Relaxed point defects in KGe3As3 (Pnma)

Each is one defect in a periodic cell, named by the atoms that it adds and removes. Nearby atoms may have rearranged, and its site needn't be the most stable one. Unless it was free, the lattice is the bulk crystal's, which may come from another functional.

As in place of one Ge atom (As37Ge35K12, charge -1), loosely relaxed in r2SCAN:
84
Lattice="10.1043 0 0 0 11.4469 0 0 0 19.5552" pbc="T T T"
K 2.699 0.942 1.112
K 2.689 4.793 1.126
K 2.693 8.532 1.127
As 6.763 0.958 1.636
As 6.762 4.768 1.632
As 6.763 8.595 1.633
Ge 5.389 6.673 2.548
Ge 5.38 2.856 2.553
Ge 5.38 10.491 2.554
As 0.082 2.86 2.728
As 0.078 6.681 2.729
As 0.082 10.503 2.727
Ge 8.678 0.954 3.125
Ge 8.685 4.764 3.108
Ge 8.685 8.59 3.109
As 2.846 0.962 4.42
As 2.835 4.779 4.419
As 2.836 8.592 4.418
Ge 1.316 2.861 4.885
Ge 6.358 2.863 4.926
Ge 1.312 6.681 4.887
Ge 6.363 6.68 4.92
Ge 1.317 10.5 4.883
Ge 6.358 10.498 4.925
As 7.878 0.961 5.412
As 7.882 4.776 5.388
As 7.882 8.594 5.388
Ge 3.635 0.954 6.709
Ge 3.632 4.767 6.699
Ge 3.632 8.589 6.699
As 5.137 2.87 7.086
As 5.134 6.682 7.08
As 5.138 10.494 7.086
Ge 0.318 2.85 7.247
Ge 0.317 10.5 7.245
Ge 0.334 6.676 7.258
As 1.697 0.959 8.168
As 1.703 4.766 8.167
As 1.703 8.601 8.167
K 7.778 4.759 8.715
K 7.786 8.582 8.715
K 7.645 0.952 8.843
K 2.433 2.842 10.932
K 2.421 6.687 10.873
K 2.444 10.532 10.934
As 8.626 2.929 11.363
As 8.496 6.67 11.411
As 8.61 10.422 11.363
As 5.338 0.964 11.484
Ge 9.879 0.956 12.311
As 4.998 4.743 12.436
Ge 9.9 4.822 12.398
Ge 9.89 8.539 12.383
As 4.992 8.611 12.452
Ge 6.519 2.774 12.589
Ge 6.51 10.599 12.592
Ge 6.478 6.68 12.802
As 2.273 6.653 14.167
As 2.333 2.731 14.258
As 2.319 10.572 14.266
Ge 8.78 0.951 14.625
Ge 3.79 4.722 14.642
Ge 8.72 8.602 14.647
As 3.951 0.927 14.743
Ge 8.716 4.742 14.651
Ge 3.79 8.597 14.653
As 7.174 2.798 14.967
As 7.178 10.546 14.968
As 7.217 6.671 15.101
Ge 1.348 6.663 16.41
Ge 1.359 2.86 16.475
Ge 1.355 10.476 16.478
As 9.958 0.942 16.822
As 9.936 4.754 16.821
As 9.941 8.564 16.815
Ge 4.665 4.752 17.063
Ge 4.661 8.586 17.078
Ge 4.516 0.94 17.217
As 3.271 6.659 17.919
As 3.204 2.907 18.032
As 3.2 10.417 18.037
K 7.287 2.836 18.366
K 7.356 6.674 18.443
K 7.289 10.51 18.363

As in place of one Ge atom (As37Ge35K12, atomic moments summing to 0.5 μB), relaxed in r2SCAN:
84
Lattice="10.1043 0 0 0 11.4469 0 0 0 19.5552" pbc="T T T"
K 2.572 0.955 0.997
K 2.719 4.772 1.072
K 2.722 8.582 1.071
As 6.726 0.973 1.615
As 6.725 4.785 1.615
As 6.726 8.609 1.617
Ge 5.345 2.865 2.533
Ge 5.359 6.69 2.538
Ge 5.345 10.513 2.534
As 0.064 2.881 2.683
As 0.066 6.695 2.685
As 0.064 10.507 2.685
Ge 8.667 0.967 3.069
Ge 8.667 4.783 3.069
Ge 8.667 8.598 3.071
As 2.821 0.974 4.363
As 2.823 4.791 4.38
As 2.823 8.606 4.379
Ge 1.301 2.877 4.838
Ge 1.302 6.694 4.842
Ge 1.3 10.509 4.84
Ge 6.353 2.876 4.89
Ge 6.355 6.693 4.896
Ge 6.353 10.513 4.891
As 7.88 0.975 5.354
As 7.877 4.787 5.351
As 7.876 8.608 5.353
Ge 3.619 0.969 6.648
Ge 3.621 4.784 6.662
Ge 3.622 8.604 6.661
As 5.12 2.878 7.046
As 5.121 10.516 7.047
As 5.119 6.698 7.051
Ge 0.314 2.871 7.205
Ge 0.32 6.688 7.209
Ge 0.315 10.502 7.208
As 1.691 0.971 8.121
As 1.689 4.784 8.129
As 1.691 8.605 8.129
K 7.772 0.954 8.648
K 7.763 4.801 8.628
K 7.761 8.561 8.634
K 2.351 6.686 10.843
K 2.258 2.86 10.869
K 2.254 10.517 10.872
As 8.331 2.903 11.337
As 8.336 10.439 11.347
As 8.401 6.671 11.418
As 9.552 0.954 12.215
Ge 9.784 4.767 12.344
Ge 9.783 8.589 12.352
As 4.952 0.936 12.496
As 4.97 4.743 12.487
As 4.958 8.563 12.481
Ge 6.461 2.83 12.903
Ge 6.463 6.66 12.892
Ge 6.451 10.486 12.9
As 2.191 2.835 14.222
As 2.203 6.665 14.18
As 2.186 10.511 14.219
Ge 3.726 4.752 14.64
Ge 3.714 8.588 14.636
Ge 3.738 0.95 14.665
Ge 8.801 4.729 14.714
Ge 8.786 8.571 14.72
Ge 8.925 0.904 14.815
As 7.315 2.791 15.158
As 7.28 6.638 15.168
As 7.275 10.485 15.165
Ge 1.452 2.835 16.539
Ge 1.433 6.676 16.476
Ge 1.452 10.516 16.538
As 10.051 4.755 16.866
As 10.043 8.589 16.866
Ge 4.77 0.957 17.006
Ge 4.782 4.793 16.973
Ge 4.78 8.569 16.965
As 0.023 0.953 17.165
As 3.434 2.882 17.932
As 3.39 6.674 17.912
As 3.434 10.464 17.932
K 7.407 2.877 18.472
K 7.437 6.696 18.482
K 7.415 10.512 18.477

As in place of one Ge atom (As37Ge35K12, charge +1), relaxed in HSE06:
84
Lattice="10.1043 0 0 0 11.4469 0 0 0 19.5552" pbc="T T T"
K 2.735 0.947 1.082
K 2.729 4.767 1.075
K 2.729 8.576 1.075
As 6.742 0.959 1.671
As 6.739 4.774 1.669
As 6.739 8.59 1.669
Ge 5.367 2.859 2.582
Ge 5.368 6.675 2.583
Ge 5.369 10.491 2.583
As 0.07 2.865 2.718
As 0.07 6.681 2.716
As 0.07 10.496 2.718
Ge 8.683 0.953 3.113
Ge 8.682 4.77 3.109
Ge 8.682 8.584 3.109
As 2.835 0.959 4.397
As 2.834 4.773 4.388
As 2.834 8.591 4.388
Ge 1.319 2.862 4.854
Ge 6.373 2.863 4.926
Ge 1.321 6.678 4.85
Ge 6.374 6.679 4.925
Ge 1.32 10.494 4.853
Ge 6.373 10.495 4.926
As 7.888 0.96 5.388
As 7.889 4.775 5.385
As 7.889 8.591 5.385
Ge 3.633 0.952 6.672
Ge 3.632 4.768 6.662
Ge 3.632 8.584 6.662
As 5.124 2.866 7.064
As 5.123 6.68 7.061
As 5.124 10.494 7.064
Ge 0.313 2.858 7.197
Ge 0.314 6.673 7.192
Ge 0.312 10.488 7.197
As 1.685 0.957 8.111
As 1.689 4.773 8.103
As 1.688 8.588 8.103
K 7.767 0.946 8.661
K 7.783 4.769 8.66
K 7.78 8.57 8.661
K 2.373 2.879 10.766
K 2.377 6.679 10.759
K 2.345 10.482 10.774
As 8.423 6.667 11.442
As 8.401 2.846 11.475
As 8.395 10.49 11.473
As 9.624 0.95 12.443
Ge 9.82 4.776 12.392
Ge 9.815 8.575 12.39
As 4.972 0.942 12.498
As 4.995 4.765 12.479
As 4.992 8.562 12.481
Ge 6.447 2.851 12.92
Ge 6.494 6.668 12.9
Ge 6.444 10.483 12.92
As 2.21 2.849 14.124
As 2.202 6.668 14.123
As 2.21 10.485 14.127
Ge 3.716 0.948 14.629
Ge 3.718 4.765 14.603
Ge 3.717 8.58 14.606
Ge 8.788 4.777 14.721
Ge 8.787 8.557 14.721
Ge 8.697 0.943 14.792
As 7.249 2.877 15.191
As 7.256 6.66 15.189
As 7.247 10.445 15.191
Ge 1.432 2.872 16.408
Ge 1.437 6.672 16.418
Ge 1.432 10.475 16.41
As 10.063 0.947 16.823
As 10.046 4.766 16.84
As 10.047 8.572 16.838
Ge 4.742 4.765 16.948
Ge 4.742 8.587 16.946
Ge 4.727 0.954 16.969
As 3.355 2.86 17.866
As 3.375 6.668 17.858
As 3.358 10.477 17.865
K 7.386 6.683 18.545
K 7.395 2.869 18.555
K 7.393 10.496 18.555

As in place of one Ge atom (As37Ge35K12, atomic moments summing to 0.5 μB), relaxed in HSE06:
84
Lattice="10.1043 0 0 0 11.4469 0 0 0 19.5552" pbc="T T T"
K 2.584 0.952 0.971
K 2.716 4.77 1.041
K 2.718 8.582 1.041
As 6.728 0.975 1.649
As 6.729 4.787 1.651
As 6.729 8.608 1.651
Ge 5.348 2.869 2.559
Ge 5.356 6.69 2.559
Ge 5.348 10.512 2.558
As 0.056 2.884 2.7
As 0.059 6.697 2.701
As 0.056 10.51 2.7
Ge 8.668 0.97 3.093
Ge 8.668 4.787 3.094
Ge 8.668 8.6 3.096
As 2.818 0.976 4.353
As 2.818 4.791 4.365
As 2.819 8.609 4.365
Ge 1.305 2.878 4.835
Ge 1.308 6.695 4.838
Ge 1.305 10.512 4.835
Ge 6.36 2.881 4.901
Ge 6.359 6.698 4.903
Ge 6.359 10.514 4.901
As 7.875 0.978 5.37
As 7.873 4.794 5.369
As 7.872 8.61 5.371
Ge 3.62 0.971 6.631
Ge 3.62 4.784 6.64
Ge 3.623 8.605 6.64
As 5.112 2.88 7.037
As 5.11 6.697 7.038
As 5.113 10.516 7.037
Ge 0.311 2.871 7.187
Ge 0.317 6.688 7.189
Ge 0.313 10.503 7.187
As 1.692 0.972 8.093
As 1.691 4.784 8.097
As 1.694 8.605 8.097
K 7.763 0.95 8.669
K 7.756 4.797 8.654
K 7.755 8.557 8.66
K 2.266 2.863 10.846
K 2.357 6.688 10.811
K 2.262 10.516 10.848
As 8.322 2.902 11.376
As 8.39 6.664 11.444
As 8.326 10.437 11.391
As 9.549 0.955 12.225
Ge 9.786 4.767 12.359
Ge 9.785 8.578 12.359
As 4.96 0.936 12.509
As 4.975 4.746 12.499
As 4.965 8.562 12.497
Ge 6.456 2.833 12.929
Ge 6.462 6.661 12.919
Ge 6.444 10.483 12.927
As 2.193 2.829 14.214
As 2.201 6.663 14.159
As 2.183 10.502 14.211
Ge 3.715 4.753 14.632
Ge 3.708 8.582 14.631
Ge 3.728 0.942 14.656
Ge 8.796 4.739 14.716
Ge 8.79 8.575 14.715
Ge 8.934 0.905 14.8
As 7.332 2.793 15.168
As 7.289 6.649 15.186
As 7.294 10.488 15.173
Ge 1.431 6.672 16.447
Ge 1.455 2.844 16.525
Ge 1.453 10.506 16.525
As 10.048 8.581 16.847
Ge 4.784 4.791 16.946
As 10.052 4.759 16.851
Ge 4.78 8.563 16.944
Ge 4.769 0.954 16.981
As 0.044 0.952 17.145
As 3.438 2.883 17.9
As 3.385 6.669 17.872
As 3.436 10.458 17.901
K 7.406 2.878 18.496
K 7.431 6.696 18.509
K 7.413 10.512 18.499

As in place of one Ge atom (As37Ge35K12, charge -1), relaxed in HSE06:
84
Lattice="10.1043 0 0 0 11.4469 0 0 0 19.5552" pbc="T T T"
K 2.462 0.955 0.842
K 2.718 4.761 1.013
K 2.728 8.59 1.016
As 6.736 0.976 1.621
As 6.746 4.787 1.624
As 6.747 8.616 1.625
Ge 5.357 2.87 2.534
Ge 5.375 6.694 2.529
Ge 5.355 10.517 2.533
As 0.061 2.888 2.692
As 0.066 6.7 2.697
As 0.061 10.51 2.695
Ge 8.67 0.972 3.074
Ge 8.672 4.789 3.082
Ge 8.672 8.603 3.083
As 2.82 0.979 4.326
As 2.818 4.794 4.353
As 2.818 8.611 4.353
Ge 1.307 2.879 4.828
Ge 1.31 6.698 4.836
Ge 1.308 10.517 4.83
Ge 6.366 2.883 4.879
Ge 6.365 6.701 4.879
Ge 6.367 10.518 4.878
As 7.883 0.982 5.354
As 7.877 4.797 5.355
As 7.877 8.613 5.357
Ge 3.626 0.974 6.605
Ge 3.628 4.783 6.624
Ge 3.629 8.609 6.624
As 5.122 2.88 7.015
As 5.116 6.699 7.014
As 5.121 10.521 7.014
Ge 0.329 2.87 7.189
Ge 0.338 6.69 7.197
Ge 0.328 10.504 7.19
As 1.717 0.971 8.089
As 1.713 4.782 8.099
As 1.716 8.61 8.1
K 7.737 4.797 8.636
K 7.733 8.529 8.638
K 7.771 0.941 8.657
K 2.187 2.838 10.934
K 2.333 6.682 10.863
K 2.184 10.526 10.936
As 8.227 2.917 11.306
As 8.222 10.4 11.307
As 8.314 6.653 11.423
As 9.447 0.938 12.084
Ge 9.724 4.758 12.307
Ge 9.72 8.573 12.292
As 4.922 0.935 12.532
As 4.921 4.733 12.534
As 4.917 8.572 12.537
Ge 6.433 2.828 12.936
Ge 6.404 6.66 12.943
Ge 6.424 10.488 12.935
As 2.175 6.665 14.203
As 2.132 2.804 14.323
As 2.126 10.53 14.322
Ge 3.708 0.942 14.695
Ge 9.176 0.906 14.71
Ge 3.671 4.741 14.675
Ge 8.804 4.719 14.698
Ge 3.667 8.592 14.678
Ge 8.806 8.594 14.686
As 7.424 2.726 15.117
As 7.397 10.559 15.115
As 7.321 6.652 15.174
Ge 1.414 6.675 16.488
Ge 1.451 2.796 16.673
Ge 1.444 10.564 16.673
As 10.038 8.593 16.847
Ge 4.825 4.82 16.932
As 10.046 4.751 16.861
Ge 4.818 8.534 16.942
Ge 4.795 0.953 16.994
As 0.206 0.96 17.64
As 3.523 2.92 17.926
As 3.398 6.669 17.884
As 3.513 10.426 17.928
K 7.441 2.858 18.409
K 7.451 10.53 18.408
K 7.468 6.698 18.464
